Relaxed structures from a DFT study of an adlayer of C2H4 on Rh(211)

They can include metastable forms and reference structures, such as a clean host or a free molecule. Learned potentials proposed many of the starting structures, and made any amorphous part.

A slab (C6H12Rh72), relaxed in rev-vdW-DF2 with the first 36 atoms held:
90
Lattice="10.4379 0 0 -2.0876 10.227 0 0 0 25" pbc="T T F"
Rh 9.394 0.852 6
Rh 7.307 2.557 6
Rh 5.219 4.261 6
Rh 3.131 5.966 6
Rh 1.044 7.67 6
Rh -1.044 9.375 6
Rh 3.479 0 6.778
Rh 1.392 1.704 6.778
Rh -0.696 3.409 6.778
Rh 7.654 5.114 6.778
Rh 5.567 6.818 6.778
Rh 3.479 8.523 6.778
Rh 5.915 0.852 7.556
Rh 3.827 2.557 7.556
Rh 1.74 4.261 7.556
Rh -0.348 5.966 7.556
Rh 8.002 7.67 7.556
Rh 5.915 9.375 7.556
Rh 0 0 8.334
Rh 8.35 1.704 8.334
Rh 6.263 3.409 8.334
Rh 4.175 5.114 8.334
Rh 2.088 6.818 8.334
Rh 0 8.523 8.334
Rh 2.436 0.852 9.112
Rh 0.348 2.557 9.112
Rh 8.698 4.261 9.112
Rh 6.611 5.966 9.112
Rh 4.523 7.67 9.112
Rh 2.436 9.375 9.112
Rh 6.959 0 9.89
Rh 4.871 1.704 9.89
Rh 2.783 3.409 9.89
Rh 0.696 5.114 9.89
Rh -1.392 6.818 9.89
Rh 6.959 8.523 9.89
Rh 9.383 0.833 10.655
Rh 7.296 2.54 10.654
Rh 5.208 4.242 10.655
Rh 3.12 5.949 10.654
Rh 1.033 7.651 10.655
Rh -1.055 9.358 10.654
Rh 1.384 1.684 11.401
Rh 9.728 3.386 11.406
Rh 7.647 5.093 11.401
Rh 5.553 6.795 11.406
Rh 3.472 8.502 11.401
Rh 1.378 10.204 11.406
Rh 5.911 0.858 12.18
Rh 3.832 2.557 12.237
Rh 1.736 4.266 12.18
Rh -0.343 5.965 12.237
Rh 7.999 7.676 12.18
Rh 5.92 9.374 12.237
Rh 0.014 0.004 13.028
Rh 8.36 1.702 13.028
Rh 6.277 3.413 13.028
Rh 4.185 5.111 13.028
Rh 2.102 6.822 13.028
Rh 0.01 8.52 13.028
Rh 2.427 0.823 13.696
Rh 0.353 2.537 13.694
Rh 8.69 4.232 13.696
Rh 6.615 5.947 13.694
Rh 4.515 7.641 13.696
Rh 2.44 9.355 13.694
Rh 4.848 1.664 14.439
Rh 0.672 5.073 14.439
Rh 6.935 8.482 14.439
Rh 2.792 3.371 14.496
Rh -1.384 6.779 14.496
Rh 4.879 10.189 14.496
C 6.289 1.142 16.24
C 2.114 4.551 16.24
C 8.378 7.96 16.239
H 6.84 2.082 16.34
H 2.664 5.49 16.34
H -1.508 8.899 16.34
H 5.204 1.203 16.498
H 1.028 4.612 16.498
H 7.292 8.025 16.496
C 2.774 3.33 16.597
C 9.034 6.738 16.598
C 4.862 10.149 16.598
H 2.185 2.482 16.956
H 3.793 3.387 16.992
H 8.442 5.891 16.956
H -0.385 6.792 16.994
H 4.273 9.3 16.957
H 5.881 10.205 16.992

A slab (C6H12Rh72), relaxed in rev-vdW-DF2 with the first 36 atoms held:
90
Lattice="10.4379 0 0 -2.0876 10.227 0 0 0 25" pbc="T T F"
Rh 9.394 0.852 6
Rh 7.307 2.557 6
Rh 5.219 4.261 6
Rh 3.131 5.966 6
Rh 1.044 7.67 6
Rh -1.044 9.375 6
Rh 3.479 0 6.778
Rh 1.392 1.704 6.778
Rh -0.696 3.409 6.778
Rh 7.654 5.114 6.778
Rh 5.567 6.818 6.778
Rh 3.479 8.523 6.778
Rh 5.915 0.852 7.556
Rh 3.827 2.557 7.556
Rh 1.74 4.261 7.556
Rh -0.348 5.966 7.556
Rh 8.002 7.67 7.556
Rh 5.915 9.375 7.556
Rh 0 0 8.334
Rh 8.35 1.704 8.334
Rh 6.263 3.409 8.334
Rh 4.175 5.114 8.334
Rh 2.088 6.818 8.334
Rh 0 8.523 8.334
Rh 2.436 0.852 9.112
Rh 0.348 2.557 9.112
Rh 8.698 4.261 9.112
Rh 6.611 5.966 9.112
Rh 4.523 7.67 9.112
Rh 2.436 9.375 9.112
Rh 6.959 0 9.89
Rh 4.871 1.704 9.89
Rh 2.783 3.409 9.89
Rh 0.696 5.114 9.89
Rh -1.392 6.818 9.89
Rh 6.959 8.523 9.89
Rh 9.381 0.836 10.651
Rh 7.294 2.538 10.662
Rh 5.207 4.246 10.653
Rh 3.119 5.95 10.654
Rh 1.034 7.655 10.651
Rh -1.054 9.359 10.655
Rh 1.376 1.681 11.404
Rh 9.729 3.384 11.402
Rh 7.638 5.095 11.403
Rh 5.556 6.798 11.402
Rh 3.46 8.505 11.404
Rh 1.379 10.204 11.404
Rh 5.903 0.868 12.227
Rh 3.82 2.554 12.177
Rh 1.759 4.253 12.21
Rh -0.336 5.968 12.175
Rh 8.016 7.678 12.197
Rh 5.913 9.389 12.18
Rh 8.345 1.702 13.035
Rh 6.263 3.41 13.026
Rh 4.185 5.116 13.024
Rh 2.089 6.807 13.03
Rh -0.001 8.517 13.032
Rh -2.085 10.219 13.028
Rh 2.427 0.833 13.693
Rh 0.335 2.536 13.7
Rh 8.686 4.238 13.7
Rh 6.607 5.953 13.709
Rh 4.508 7.647 13.699
Rh 2.427 9.352 13.703
Rh 2.747 3.387 14.441
Rh 6.895 8.477 14.442
Rh 4.857 1.678 14.5
Rh 0.635 5.062 14.454
Rh 9.034 6.735 14.453
Rh 4.853 10.14 14.462
C 4.137 2.859 16.227
H -0.14 8.108 16.234
H 8.058 9.976 16.218
C 8.001 0.143 16.285
H 8.205 1.223 16.276
C 0.737 6.112 16.282
H 1.74 6.559 16.251
C -0.388 7.037 16.272
C 7.073 9.492 16.268
H 3.039 3.016 16.433
H 4.753 3.748 16.386
C 4.659 1.58 16.596
H 3.973 0.776 16.878
H 7.042 8.624 16.946
H 0.657 5.255 16.968
H -1.22 6.801 16.954
H 5.1 10.074 16.965
H 5.644 1.535 17.067

A slab (C6H12Rh72), relaxed in rev-vdW-DF2 with the first 36 atoms held:
90
Lattice="10.4379 0 0 -2.0876 10.227 0 0 0 25" pbc="T T F"
Rh 9.394 0.852 6
Rh 7.307 2.557 6
Rh 5.219 4.261 6
Rh 3.131 5.966 6
Rh 1.044 7.67 6
Rh -1.044 9.375 6
Rh 3.479 0 6.778
Rh 1.392 1.704 6.778
Rh -0.696 3.409 6.778
Rh 7.654 5.114 6.778
Rh 5.567 6.818 6.778
Rh 3.479 8.523 6.778
Rh 5.915 0.852 7.556
Rh 3.827 2.557 7.556
Rh 1.74 4.261 7.556
Rh -0.348 5.966 7.556
Rh 8.002 7.67 7.556
Rh 5.915 9.375 7.556
Rh 0 0 8.334
Rh 8.35 1.704 8.334
Rh 6.263 3.409 8.334
Rh 4.175 5.114 8.334
Rh 2.088 6.818 8.334
Rh 0 8.523 8.334
Rh 2.436 0.852 9.112
Rh 0.348 2.557 9.112
Rh 8.698 4.261 9.112
Rh 6.611 5.966 9.112
Rh 4.523 7.67 9.112
Rh 2.436 9.375 9.112
Rh 6.959 0 9.89
Rh 4.871 1.704 9.89
Rh 2.783 3.409 9.89
Rh 0.696 5.114 9.89
Rh -1.392 6.818 9.89
Rh 6.959 8.523 9.89
Rh 9.382 0.836 10.648
Rh 7.293 2.542 10.656
Rh 5.207 4.247 10.651
Rh 3.119 5.95 10.656
Rh 1.032 7.656 10.654
Rh -1.059 9.358 10.659
Rh 1.372 1.686 11.399
Rh 9.722 3.387 11.403
Rh 7.637 5.094 11.406
Rh 5.554 6.795 11.402
Rh 3.462 8.507 11.405
Rh 1.377 10.206 11.403
Rh 5.917 0.865 12.195
Rh 3.828 2.569 12.175
Rh 1.728 4.275 12.206
Rh -0.345 5.965 12.187
Rh 8.018 7.664 12.218
Rh 5.927 9.376 12.177
Rh 8.342 1.696 13.024
Rh 6.257 3.404 13.034
Rh 4.171 5.114 13.031
Rh 2.094 6.824 13.029
Rh -0.004 8.52 13.029
Rh 8.349 10.224 13.032
Rh 2.416 0.835 13.697
Rh 0.331 2.538 13.697
Rh 8.676 4.228 13.695
Rh 6.602 5.955 13.708
Rh 4.51 7.649 13.7
Rh 2.421 9.367 13.71
Rh 0.685 5.066 14.441
Rh 4.837 10.152 14.441
Rh 4.791 1.672 14.453
Rh 2.749 3.343 14.453
Rh 9.014 6.796 14.49
Rh 6.888 8.495 14.463
H 8.14 1.371 16.223
H 5.883 3.168 16.248
C 7.876 0.305 16.27
C 4.881 2.718 16.278
C 3.756 3.644 16.283
H 4.002 4.714 16.255
H 0.689 5.764 16.321
C -0.418 5.997 16.286
H 0.005 8.142 16.312
C 6.893 9.586 16.282
H 7.905 10.016 16.268
C -0.77 7.376 16.407
H -1.036 5.241 16.776
H 7.035 0.09 16.948
H 4.804 1.854 16.956
H 2.927 3.4 16.965
H 8.81 7.652 17.025
H 6.781 8.73 16.965

A slab (C8H16Rh72), relaxed in rev-vdW-DF2 with the first 36 atoms held:
96
Lattice="10.4379 0 0 -2.0876 10.227 0 0 0 25" pbc="T T F"
Rh 9.394 0.852 6
Rh 7.307 2.557 6
Rh 5.219 4.261 6
Rh 3.131 5.966 6
Rh 1.044 7.67 6
Rh -1.044 9.375 6
Rh 3.479 0 6.778
Rh 1.392 1.704 6.778
Rh -0.696 3.409 6.778
Rh 7.654 5.114 6.778
Rh 5.567 6.818 6.778
Rh 3.479 8.523 6.778
Rh 5.915 0.852 7.556
Rh 3.827 2.557 7.556
Rh 1.74 4.261 7.556
Rh -0.348 5.966 7.556
Rh 8.002 7.67 7.556
Rh 5.915 9.375 7.556
Rh 0 0 8.334
Rh 8.35 1.704 8.334
Rh 6.263 3.409 8.334
Rh 4.175 5.114 8.334
Rh 2.088 6.818 8.334
Rh 0 8.523 8.334
Rh 2.436 0.852 9.112
Rh 0.348 2.557 9.112
Rh 8.698 4.261 9.112
Rh 6.611 5.966 9.112
Rh 4.523 7.67 9.112
Rh 2.436 9.375 9.112
Rh 6.959 0 9.89
Rh 4.871 1.704 9.89
Rh 2.783 3.409 9.89
Rh 0.696 5.114 9.89
Rh -1.392 6.818 9.89
Rh 6.959 8.523 9.89
Rh 5.212 4.255 10.645
Rh 9.387 0.839 10.654
Rh 7.3 2.548 10.653
Rh 3.119 5.956 10.661
Rh 1.034 7.659 10.656
Rh -1.054 9.362 10.661
Rh 1.384 1.679 11.424
Rh 9.733 3.382 11.405
Rh 7.635 5.097 11.4
Rh 5.549 6.801 11.405
Rh 3.448 8.512 11.427
Rh 1.374 10.202 11.423
Rh 5.912 0.857 12.191
Rh 3.826 2.551 12.167
Rh 1.748 4.27 12.197
Rh -0.346 5.97 12.175
Rh 8.008 7.678 12.2
Rh 5.919 9.383 12.174
Rh 8.343 1.701 13.031
Rh 6.258 3.403 13.031
Rh 4.172 5.111 13.025
Rh 2.08 6.808 13.035
Rh -0.018 8.497 13.009
Rh 8.345 10.222 13.026
Rh 0.35 2.545 13.706
Rh 8.673 4.234 13.689
Rh 6.6 5.954 13.706
Rh 4.506 7.652 13.699
Rh 2.428 0.81 13.812
Rh 2.413 9.383 13.82
Rh 4.856 1.747 14.452
Rh 2.772 3.363 14.452
Rh 0.606 5.053 14.466
Rh 9.005 6.714 14.478
Rh 6.889 8.486 14.461
Rh 4.86 10.156 14.453
C 1.651 9.381 15.811
H -0.508 9.649 15.821
C 0.435 10.206 15.773
H 1.498 8.302 15.936
C 4.932 2.865 16.249
H 5.923 3.337 16.196
H 4.014 4.843 16.193
C 7.904 0.243 16.292
H 8.164 1.311 16.276
C 3.788 3.768 16.251
C 6.931 9.531 16.298
H 7.933 9.98 16.303
H 2.52 0.864 16.425
C 0.477 5.761 16.439
C -0.695 6.63 16.456
H 2.459 9.756 16.452
H 1.451 6.238 16.619
H -0.518 7.686 16.699
H 7.062 0.005 16.962
H 4.885 2.021 16.958
H 2.974 3.531 16.955
H 0.374 4.792 16.953
H 8.85 6.22 16.951
H 6.836 8.663 16.97

A slab (C8H16Rh72), relaxed in rev-vdW-DF2 with the first 36 atoms held:
96
Lattice="10.4379 0 0 -2.0876 10.227 0 0 0 25" pbc="T T F"
Rh 9.394 0.852 6
Rh 7.307 2.557 6
Rh 5.219 4.261 6
Rh 3.131 5.966 6
Rh 1.044 7.67 6
Rh -1.044 9.375 6
Rh 3.479 0 6.778
Rh 1.392 1.704 6.778
Rh -0.696 3.409 6.778
Rh 7.654 5.114 6.778
Rh 5.567 6.818 6.778
Rh 3.479 8.523 6.778
Rh 5.915 0.852 7.556
Rh 3.827 2.557 7.556
Rh 1.74 4.261 7.556
Rh -0.348 5.966 7.556
Rh 8.002 7.67 7.556
Rh 5.915 9.375 7.556
Rh 0 0 8.334
Rh 8.35 1.704 8.334
Rh 6.263 3.409 8.334
Rh 4.175 5.114 8.334
Rh 2.088 6.818 8.334
Rh 0 8.523 8.334
Rh 2.436 0.852 9.112
Rh 0.348 2.557 9.112
Rh 8.698 4.261 9.112
Rh 6.611 5.966 9.112
Rh 4.523 7.67 9.112
Rh 2.436 9.375 9.112
Rh 6.959 0 9.89
Rh 4.871 1.704 9.89
Rh 2.783 3.409 9.89
Rh 0.696 5.114 9.89
Rh -1.392 6.818 9.89
Rh 6.959 8.523 9.89
Rh 9.383 0.834 10.648
Rh 7.299 2.546 10.647
Rh -1.052 9.36 10.648
Rh 5.209 4.246 10.652
Rh 3.12 5.955 10.652
Rh 1.035 7.654 10.654
Rh 1.39 1.681 11.402
Rh 9.726 3.388 11.403
Rh 7.645 5.092 11.401
Rh 5.55 6.806 11.405
Rh 3.454 8.517 11.434
Rh 1.387 10.197 11.427
Rh 5.9 0.843 12.196
Rh 3.831 2.556 12.221
Rh 1.737 4.267 12.181
Rh -0.349 5.96 12.242
Rh 8.003 7.673 12.177
Rh 5.916 9.375 12.221
Rh 0.012 0.005 13.021
Rh 8.358 1.698 13.013
Rh 6.271 3.416 13.027
Rh 4.187 5.118 13.023
Rh 2.099 6.806 12.995
Rh -0.013 8.512 12.991
Rh 2.426 0.839 13.683
Rh 0.345 2.535 13.683
Rh 8.683 4.228 13.696
Rh 6.608 5.952 13.691
Rh 4.531 7.656 13.694
Rh 2.384 9.307 13.947
Rh 4.878 1.724 14.437
Rh 0.667 5.069 14.441
Rh 6.94 8.489 14.439
Rh 7.009 0.001 14.494
Rh 2.779 3.373 14.493
Rh 9.042 6.771 14.504
H 2.052 7.296 15.767
H 0.351 9.089 15.791
C 2.377 8.334 15.879
C 1.405 9.358 15.891
H 8.424 1.679 16.024
H 6.005 2.173 16.191
C 7.735 0.864 16.27
C 6.326 1.106 16.279
C 2.071 4.409 16.274
C 8.261 7.865 16.275
H 3.677 0.071 16.417
H 3.337 8.47 16.386
H 0.976 4.579 16.452
H 2.701 5.269 16.515
H 7.166 7.875 16.494
H -1.671 8.815 16.475
C 2.561 3.096 16.571
C 8.95 6.647 16.597
H 1.851 2.291 16.786
H 8.147 0.098 16.934
H 5.701 0.5 16.939
H 8.373 5.767 16.897
H -0.492 6.717 17.047
H 3.533 2.997 17.063

A slab (C8H16Rh72), relaxed in rev-vdW-DF2 with the first 36 atoms held:
96
Lattice="10.4379 0 0 -2.0876 10.227 0 0 0 25" pbc="T T F"
Rh 9.394 0.852 6
Rh 7.307 2.557 6
Rh 5.219 4.261 6
Rh 3.131 5.966 6
Rh 1.044 7.67 6
Rh -1.044 9.375 6
Rh 3.479 0 6.778
Rh 1.392 1.704 6.778
Rh -0.696 3.409 6.778
Rh 7.654 5.114 6.778
Rh 5.567 6.818 6.778
Rh 3.479 8.523 6.778
Rh 5.915 0.852 7.556
Rh 3.827 2.557 7.556
Rh 1.74 4.261 7.556
Rh -0.348 5.966 7.556
Rh 8.002 7.67 7.556
Rh 5.915 9.375 7.556
Rh 0 0 8.334
Rh 8.35 1.704 8.334
Rh 6.263 3.409 8.334
Rh 4.175 5.114 8.334
Rh 2.088 6.818 8.334
Rh 0 8.523 8.334
Rh 2.436 0.852 9.112
Rh 0.348 2.557 9.112
Rh 8.698 4.261 9.112
Rh 6.611 5.966 9.112
Rh 4.523 7.67 9.112
Rh 2.436 9.375 9.112
Rh 6.959 0 9.89
Rh 4.871 1.704 9.89
Rh 2.783 3.409 9.89
Rh 0.696 5.114 9.89
Rh -1.392 6.818 9.89
Rh 6.959 8.523 9.89
Rh 1.041 7.662 10.645
Rh 9.381 0.841 10.652
Rh 7.296 2.542 10.662
Rh 5.21 4.25 10.654
Rh 3.124 5.95 10.658
Rh -1.05 9.366 10.651
Rh 1.37 1.686 11.405
Rh 9.719 3.394 11.422
Rh 7.641 5.096 11.419
Rh 5.567 6.79 11.422
Rh 3.465 8.502 11.405
Rh 1.381 10.205 11.399
Rh 5.902 0.867 12.229
Rh 3.821 2.551 12.181
Rh 1.756 4.255 12.212
Rh -0.348 5.958 12.168
Rh 8.015 7.667 12.189
Rh 5.917 9.386 12.177
Rh 8.344 1.697 13.025
Rh 6.248 3.4 12.99
Rh 4.182 5.115 13.022
Rh 2.087 6.805 13.025
Rh -0.001 8.514 13.033
Rh 8.35 10.218 13.026
Rh 2.414 0.823 13.681
Rh 0.329 2.55 13.702
Rh 4.513 7.65 13.698
Rh 2.425 9.345 13.698
Rh 8.65 4.237 13.824
Rh 6.628 5.95 13.814
Rh 2.745 3.371 14.444
Rh 6.904 8.5 14.443
Rh 4.831 1.651 14.508
Rh 0.654 5.075 14.456
Rh -1.342 6.804 14.453
Rh 4.853 10.145 14.465
H 7.285 3.125 15.759
C 7.735 4.128 15.753
C 6.766 5.232 15.81
H 5.713 4.953 15.945
H 1.857 6.568 16.214
C -0.263 7.086 16.249
H 0.01 8.15 16.195
H 8.05 10.009 16.222
C 7.987 0.145 16.296
H 8.186 1.225 16.314
C 3.985 2.636 16.286
C 0.846 6.14 16.263
C 7.073 9.509 16.267
H 2.877 2.818 16.406
H 8.603 4.208 16.424
H 7.048 6.08 16.449
C 4.426 1.3 16.551
H 4.6 3.468 16.639
H 3.688 0.501 16.67
H 7.058 8.639 16.945
H 0.764 5.299 16.97
H -1.083 6.881 16.957
H 5.095 10.059 16.979
H 5.353 1.158 17.112

A slab (C8H16Rh72), relaxed in rev-vdW-DF2 with the first 36 atoms held:
96
Lattice="10.4379 0 0 -2.0876 10.227 0 0 0 25" pbc="T T F"
Rh 9.394 0.852 6
Rh 7.307 2.557 6
Rh 5.219 4.261 6
Rh 3.131 5.966 6
Rh 1.044 7.67 6
Rh -1.044 9.375 6
Rh 3.479 0 6.778
Rh 1.392 1.704 6.778
Rh -0.696 3.409 6.778
Rh 7.654 5.114 6.778
Rh 5.567 6.818 6.778
Rh 3.479 8.523 6.778
Rh 5.915 0.852 7.556
Rh 3.827 2.557 7.556
Rh 1.74 4.261 7.556
Rh -0.348 5.966 7.556
Rh 8.002 7.67 7.556
Rh 5.915 9.375 7.556
Rh 0 0 8.334
Rh 8.35 1.704 8.334
Rh 6.263 3.409 8.334
Rh 4.175 5.114 8.334
Rh 2.088 6.818 8.334
Rh 0 8.523 8.334
Rh 2.436 0.852 9.112
Rh 0.348 2.557 9.112
Rh 8.698 4.261 9.112
Rh 6.611 5.966 9.112
Rh 4.523 7.67 9.112
Rh 2.436 9.375 9.112
Rh 6.959 0 9.89
Rh 4.871 1.704 9.89
Rh 2.783 3.409 9.89
Rh 0.696 5.114 9.89
Rh -1.392 6.818 9.89
Rh 6.959 8.523 9.89
Rh 1.039 7.661 10.643
Rh 9.384 0.845 10.653
Rh 7.296 2.546 10.652
Rh 5.208 4.249 10.658
Rh 3.124 5.948 10.665
Rh -1.051 9.368 10.651
Rh 1.368 1.692 11.406
Rh 9.718 3.394 11.425
Rh 7.637 5.095 11.419
Rh 5.57 6.793 11.417
Rh 3.466 8.498 11.4
Rh 1.373 10.206 11.4
Rh 5.914 0.855 12.183
Rh 3.814 2.561 12.2
Rh 1.751 4.259 12.221
Rh -0.347 5.957 12.168
Rh 8.007 7.67 12.189
Rh 5.923 9.38 12.17
Rh 8.337 1.693 13.023
Rh 6.244 3.398 12.995
Rh 4.175 5.119 13.028
Rh 2.089 6.813 13.023
Rh -0.006 8.512 13.025
Rh 8.347 10.219 13.031
Rh 2.427 0.812 13.689
Rh 0.315 2.553 13.701
Rh 4.51 7.656 13.698
Rh 2.425 9.357 13.697
Rh 8.644 4.239 13.821
Rh 6.615 5.947 13.816
Rh 4.846 1.643 14.404
Rh -1.362 6.807 14.441
Rh 2.75 3.321 14.505
Rh 0.636 5.101 14.453
Rh 6.889 8.499 14.454
Rh 4.843 10.165 14.464
H 7.351 3.11 15.783
C 7.75 4.133 15.758
C 6.726 5.186 15.802
H 5.69 4.842 15.918
C 0.8 6.234 16.231
H 1.803 6.677 16.154
C -0.315 7.172 16.233
H -0.056 8.239 16.167
C 7.96 0.171 16.297
H 8.207 1.241 16.301
C 7.01 9.487 16.294
H 8.007 9.951 16.283
H 8.612 4.268 16.427
H 6.953 6.044 16.449
C 2.202 2.795 16.537
C 3.345 3.618 16.542
H 2.302 1.716 16.682
H 4.331 3.178 16.729
H 1.216 3.199 16.777
H 3.27 4.686 16.765
H -1.126 6.964 16.95
H 0.74 5.412 16.962
H 6.941 8.616 16.966
H 5.042 10.137 16.972

A slab (C10H20Rh72), relaxed in rev-vdW-DF2 with the first 36 atoms held:
102
Lattice="10.4379 0 0 -2.0876 10.227 0 0 0 25" pbc="T T F"
Rh 9.394 0.852 6
Rh 7.307 2.557 6
Rh 5.219 4.261 6
Rh 3.131 5.966 6
Rh 1.044 7.67 6
Rh -1.044 9.375 6
Rh 3.479 0 6.778
Rh 1.392 1.704 6.778
Rh -0.696 3.409 6.778
Rh 7.654 5.114 6.778
Rh 5.567 6.818 6.778
Rh 3.479 8.523 6.778
Rh 5.915 0.852 7.556
Rh 3.827 2.557 7.556
Rh 1.74 4.261 7.556
Rh -0.348 5.966 7.556
Rh 8.002 7.67 7.556
Rh 5.915 9.375 7.556
Rh 0 0 8.334
Rh 8.35 1.704 8.334
Rh 6.263 3.409 8.334
Rh 4.175 5.114 8.334
Rh 2.088 6.818 8.334
Rh 0 8.523 8.334
Rh 2.436 0.852 9.112
Rh 0.348 2.557 9.112
Rh 8.698 4.261 9.112
Rh 6.611 5.966 9.112
Rh 4.523 7.67 9.112
Rh 2.436 9.375 9.112
Rh 6.959 0 9.89
Rh 4.871 1.704 9.89
Rh 2.783 3.409 9.89
Rh 0.696 5.114 9.89
Rh -1.392 6.818 9.89
Rh 6.959 8.523 9.89
Rh 9.39 0.85 10.646
Rh 1.042 7.666 10.65
Rh 7.301 2.55 10.655
Rh 5.21 4.255 10.656
Rh 3.125 5.955 10.663
Rh -1.043 9.37 10.655
Rh 1.373 1.69 11.408
Rh 9.72 3.398 11.422
Rh 7.631 5.093 11.425
Rh 3.461 8.5 11.425
Rh 1.391 10.195 11.426
Rh 5.553 6.795 11.45
Rh 5.915 0.846 12.195
Rh 3.832 2.557 12.173
Rh 1.744 4.27 12.199
Rh -0.356 5.957 12.169
Rh 8.009 7.671 12.189
Rh 5.912 9.375 12.165
Rh 8.348 1.698 13.023
Rh 6.24 3.383 13.001
Rh 4.165 5.101 13.021
Rh 2.066 6.799 13.007
Rh -0.004 8.514 13.04
Rh -2.086 10.222 13.022
Rh 2.422 0.827 13.69
Rh 0.331 2.558 13.703
Rh 8.644 4.238 13.815
Rh 6.628 5.96 13.801
Rh 4.497 7.664 13.792
Rh 2.454 9.352 13.825
Rh 6.926 8.518 14.448
Rh 7.013 0.01 14.46
Rh 4.784 1.677 14.484
Rh 2.736 3.32 14.467
Rh 0.633 5.076 14.475
Rh -1.361 6.799 14.459
C 7.718 4.139 15.743
H 7.353 3.104 15.76
H 5.635 4.788 15.845
C 6.663 5.163 15.771
H 3.368 6.509 15.812
C 3.733 7.543 15.768
C 2.703 8.591 15.814
H 1.671 8.25 15.96
H 8.415 1.324 16.212
H 8.163 9.978 16.209
C 8.131 0.265 16.253
C 7.153 9.547 16.257
H 8.562 4.294 16.428
C 0.479 5.851 16.433
H 6.839 6.016 16.44
C -0.584 6.855 16.413
H 4.611 7.704 16.41
H 2.941 9.454 16.449
C 4.476 2.342 16.469
C 3.385 3.313 16.463
H -0.278 7.9 16.559
H 3.652 4.355 16.689
H 1.491 6.214 16.651
H 5.466 2.721 16.756
H 4.237 1.373 16.934
H 7.315 0.058 16.965
H 2.45 3 16.953
H 0.247 4.916 16.967
H 8.94 6.606 16.976
H 7.076 8.699 16.957

A slab (C10H20Rh72), relaxed in rev-vdW-DF2 with the first 36 atoms held:
102
Lattice="10.4379 0 0 -2.0876 10.227 0 0 0 25" pbc="T T F"
Rh 9.394 0.852 6
Rh 7.307 2.557 6
Rh 5.219 4.261 6
Rh 3.131 5.966 6
Rh 1.044 7.67 6
Rh -1.044 9.375 6
Rh 3.479 0 6.778
Rh 1.392 1.704 6.778
Rh -0.696 3.409 6.778
Rh 7.654 5.114 6.778
Rh 5.567 6.818 6.778
Rh 3.479 8.523 6.778
Rh 5.915 0.852 7.556
Rh 3.827 2.557 7.556
Rh 1.74 4.261 7.556
Rh -0.348 5.966 7.556
Rh 8.002 7.67 7.556
Rh 5.915 9.375 7.556
Rh 0 0 8.334
Rh 8.35 1.704 8.334
Rh 6.263 3.409 8.334
Rh 4.175 5.114 8.334
Rh 2.088 6.818 8.334
Rh 0 8.523 8.334
Rh 2.436 0.852 9.112
Rh 0.348 2.557 9.112
Rh 8.698 4.261 9.112
Rh 6.611 5.966 9.112
Rh 4.523 7.67 9.112
Rh 2.436 9.375 9.112
Rh 6.959 0 9.89
Rh 4.871 1.704 9.89
Rh 2.783 3.409 9.89
Rh 0.696 5.114 9.89
Rh -1.392 6.818 9.89
Rh 6.959 8.523 9.89
Rh 9.392 0.841 10.647
Rh 7.299 2.542 10.644
Rh 5.213 4.255 10.643
Rh 3.126 5.953 10.645
Rh -1.053 9.359 10.649
Rh 1.035 7.66 10.651
Rh 1.389 1.667 11.433
Rh 9.741 3.385 11.399
Rh 7.635 5.1 11.406
Rh 5.543 6.81 11.434
Rh 3.47 8.501 11.429
Rh 1.379 10.213 11.431
Rh 5.916 0.852 12.213
Rh 3.81 2.543 12.189
Rh 1.739 4.256 12.221
Rh -0.35 5.971 12.182
Rh 7.996 7.67 12.236
Rh 5.896 9.359 12.189
Rh 8.361 1.709 13.02
Rh 6.277 3.409 13.016
Rh 4.188 5.096 12.981
Rh 2.085 6.805 12.99
Rh 0.009 8.514 12.985
Rh 8.344 10.219 13.003
Rh 0.333 2.539 13.686
Rh 8.694 4.237 13.683
Rh 6.61 5.94 13.694
Rh 2.443 9.367 13.681
Rh 2.413 0.801 13.939
Rh 4.474 7.612 13.944
Rh 6.977 0.016 14.422
Rh 2.794 3.422 14.423
Rh 9.02 6.764 14.44
Rh 4.943 1.73 14.501
Rh 0.69 5.069 14.501
Rh 7.012 8.525 14.514
H -0.309 8.988 15.647
H 3.808 5.599 15.658
C 4.316 6.555 15.821
H 2.446 7.636 15.82
C 0.278 9.901 15.787
C 3.534 7.727 15.906
H 0.614 0.939 16.002
C 1.706 0.908 15.979
H 5.285 3.915 16.112
H 9.055 0.587 16.173
C 4.646 3.034 16.211
H 1.282 9.748 16.194
C 6.466 9.842 16.212
C -0.074 6.069 16.295
H 5.285 6.49 16.32
H -1.176 6.153 16.472
H 3.876 8.582 16.493
H 2.188 1.702 16.552
C 5.246 1.797 16.594
H 3.621 3.26 16.563
C 0.514 4.789 16.577
H 0.488 6.966 16.571
C 7.232 8.69 16.596
H 5.427 9.899 16.589
H 6.313 1.795 16.837
H -0.134 3.935 16.797
H 8.278 8.833 16.883
H 4.657 1.042 17.124
H 1.49 4.763 17.073
H 6.734 7.868 17.121
